Relaxed surfaces of InBi3Ta4O16 (P2)

Miller indices refer to the conventional cell with roughly a = 11.6 Å, b = 4.9 Å, c = 5.5 Å, beta = 90.3°. A slab's termination, or an adsorbate's site, needn't be the most stable one. Unless it was free, the lattice is the bulk crystal's, which may come from another functional.

A (001) slab (6 Bi, 2 In, 32 O and 8 Ta atoms), relaxed in r2SCAN+rVV10 with the first 20 atoms held:
48
Lattice="4.9694 0 0 0 11.4464 0 0 0 25.2775" pbc="T T F"
O 2.63 7.456 10.37
Ta 3.696 2.401 10.639
O 0.2 8.718 10.753
Bi 1.129 5.239 11.204
Bi 1.378 10.962 11.204
O 0.2 1.76 11.655
Ta 3.696 8.077 11.77
O 2.63 3.022 12.039
O 2.973 9.839 12.107
O 4.57 6.358 12.229
O 0.426 4.011 13.049
O 2.139 0.589 13.063
O 2.32 7.342 13.164
Ta 1.195 2.208 13.433
O 4.791 8.906 13.606
Bi 3.82 5.077 14.004
In 3.575 10.801 14.004
O 4.791 1.249 14.401
Ta 1.195 7.947 14.574
O 2.32 2.813 14.844
O 2.392 0.846 7.297
O 0.571 3.374 7.389
O 2.263 7.574 7.583
O 4.965 9.344 7.979
Bi 4.234 4.96 8.155
Ta 1.443 2.009 8.341
In 3.687 10.876 8.281
Ta 1.28 8.239 8.889
O 4.854 1.12 9.046
O 2.67 3.337 9.091
O 0.44 6.329 9.278
O 2.255 9.936 9.397
O 2.451 1.051 10.042
O 4.795 3.946 10.06
O 0.048 6.442 15.111
O 2.618 9.139 15.18
O 2.726 0.287 15.843
O 4.53 3.915 15.847
O 2.229 6.849 16.071
O 0.238 9.085 16.195
Ta 3.622 2.098 16.272
Ta 3.637 8.096 16.785
Bi 0.856 5.26 16.991
O 0.06 1.138 17.123
Bi 1.353 10.938 17.232
O 2.655 2.587 17.656
O 4.46 6.66 17.743
O 2.961 9.12 18.055

A (001) slab (12 Bi, 4 In, 64 O and 16 Ta atoms), relaxed in r2SCAN+rVV10 with the first 32 atoms held:
96
Lattice="9.9389 0 0 0 11.4464 0 0 0 26.098" pbc="T T F"
O 2.973 10.162 11.152
O 7.943 10.162 11.152
O 4.57 6.681 11.274
O 9.54 6.681 11.274
O 2.139 0.912 12.108
O 7.108 0.912 12.108
O 0.426 4.334 12.094
O 5.395 4.334 12.094
O 2.32 7.664 12.209
O 7.289 7.664 12.209
Ta 1.195 2.531 12.478
Ta 6.165 2.531 12.478
O 4.791 9.229 12.651
O 9.76 9.229 12.651
Bi 3.82 5.4 13.049
Bi 8.79 5.4 13.049
In 3.575 11.124 13.049
In 8.544 11.124 13.049
O 4.791 1.572 13.447
O 9.76 1.572 13.447
Ta 1.195 8.27 13.62
Ta 6.165 8.27 13.62
O 2.32 3.136 13.889
O 7.289 3.136 13.889
O 0.426 6.467 14.004
O 5.395 6.467 14.004
O 2.139 9.889 13.99
O 7.108 9.889 13.99
O 4.57 4.12 14.824
O 9.54 4.12 14.824
O 2.973 0.639 14.946
O 7.943 0.639 14.946
O 0.976 7.534 7.105
O 6.314 9.188 7.159
Bi 4.111 4.64 7.285
In 2.195 1.023 7.409
O 3.777 2.299 7.572
O 1.819 10.465 7.593
O 0.421 2.001 7.664
O 5.224 6.461 7.897
O 7.675 3.304 8.272
Ta 1.432 8.736 8.28
Ta 6.037 8.057 8.455
O 2.652 4.347 8.731
Ta 9.204 2.488 9.028
O 5.13 3.904 8.992
O 8.38 0.758 9.255
O 2.808 7.951 9.326
O 9.668 4.382 9.42
O 7.68 7.75 9.389
O 2.678 1.05 9.454
Ta 3.683 2.71 9.69
Bi 7.011 4.693 9.724
O 0.137 8.916 9.653
O 5.19 9.07 9.817
Bi 6.656 0.075 10.118
Bi 1.308 5.324 10.308
Bi 1.251 11.323 10.486
O 5.003 1.901 10.75
O 0.311 2.008 10.702
Ta 8.663 8.316 10.919
O 7.487 3.155 11.022
Ta 3.776 8.334 10.981
O 2.615 3.43 11.114
O 7.585 7.371 14.984
Ta 8.746 2.467 15.117
O 2.517 7.645 15.076
Ta 3.694 2.485 15.179
O 0.034 8.9 15.348
O 5.281 8.793 15.396
Bi 6.221 10.924 15.612
Bi 6.278 5.476 15.79
Bi 1.687 10.725 15.98
O 0.221 1.73 16.281
O 5.107 1.884 16.445
Bi 2.042 6.108 16.374
Ta 8.653 8.091 16.408
O 7.648 9.75 16.644
O 2.711 3.051 16.709
O 4.699 6.419 16.678
O 7.777 2.85 16.772
O 3.411 10.042 16.843
O 0.161 6.896 17.106
Ta 4.235 8.312 17.07
O 7.622 6.454 17.367
Ta 1.068 2.744 17.643
Ta 6.402 2.065 17.818
O 2.706 7.496 17.826
O 0.255 4.34 18.201
O 5.39 8.799 18.434
O 6.788 0.336 18.505
O 8.746 8.502 18.526
In 7.164 9.777 18.689
Bi 9.081 6.16 18.813
O 1.344 1.613 18.939
O 5.946 3.267 18.993

A (001) slab (9 Bi, 3 In, 48 O and 12 Ta atoms), relaxed in r2SCAN+rVV10 with the first 34 atoms held:
72
Lattice="4.9694 0 0 0 11.4464 0 0 0 30.8765" pbc="T T F"
O 0.2 1.76 11.655
Ta 3.696 8.077 11.77
O 2.63 3.022 12.039
O 2.973 9.839 12.107
O 4.57 6.358 12.229
O 0.426 4.011 13.049
O 2.139 0.589 13.063
O 2.32 7.342 13.164
Ta 1.195 2.208 13.433
O 4.791 8.906 13.606
Bi 3.82 5.077 14.004
In 3.575 10.801 14.004
O 4.791 1.249 14.401
Ta 1.195 7.947 14.574
O 2.32 2.813 14.844
O 2.139 9.566 14.945
O 0.426 6.144 14.959
O 4.57 3.797 15.779
O 2.973 0.316 15.901
O 2.63 7.133 15.969
Ta 3.696 2.078 16.238
O 0.2 8.395 16.353
Bi 1.129 4.916 16.803
Bi 1.378 10.639 16.803
O 0.2 1.437 17.254
Ta 3.696 7.754 17.369
O 2.63 2.699 17.638
O 2.973 9.516 17.706
O 4.57 6.035 17.828
O 0.426 3.688 18.648
O 2.139 0.266 18.662
O 2.32 7.019 18.763
Ta 1.195 1.885 19.032
O 4.791 8.583 19.205
O 2.407 0.757 7.307
O 0.601 3.271 7.443
O 2.291 7.592 7.56
O 4.944 9.284 7.979
Bi 4.271 4.824 8.188
In 3.693 10.829 8.307
Ta 1.488 1.902 8.394
Ta 1.273 8.193 8.855
O 4.891 1.013 9.072
O 2.74 3.262 9.067
O 0.456 6.325 9.274
O 2.235 9.887 9.409
O 2.461 1.012 10.09
O 4.826 3.956 10.116
O 2.571 7.438 10.432
Ta 3.711 2.392 10.696
O 0.184 8.693 10.771
Bi 1.198 5.406 11.192
Bi 1.308 10.823 11.186
Bi 3.752 4.66 19.587
In 3.563 10.529 19.68
O 4.762 0.921 19.925
Ta 1.245 7.708 20.143
O 2.322 2.564 20.386
O 0.086 6.143 20.658
O 2.65 8.901 20.752
O 4.481 3.626 21.435
O 2.647 0.04 21.468
O 2.24 6.663 21.683
O 0.253 8.907 21.776
Ta 3.565 1.829 21.874
Ta 3.663 7.887 22.373
Bi 0.839 5.052 22.499
O 0.008 0.874 22.702
Bi 1.309 10.69 22.888
O 2.599 2.324 23.251
O 4.491 6.458 23.322
O 2.99 8.919 23.638
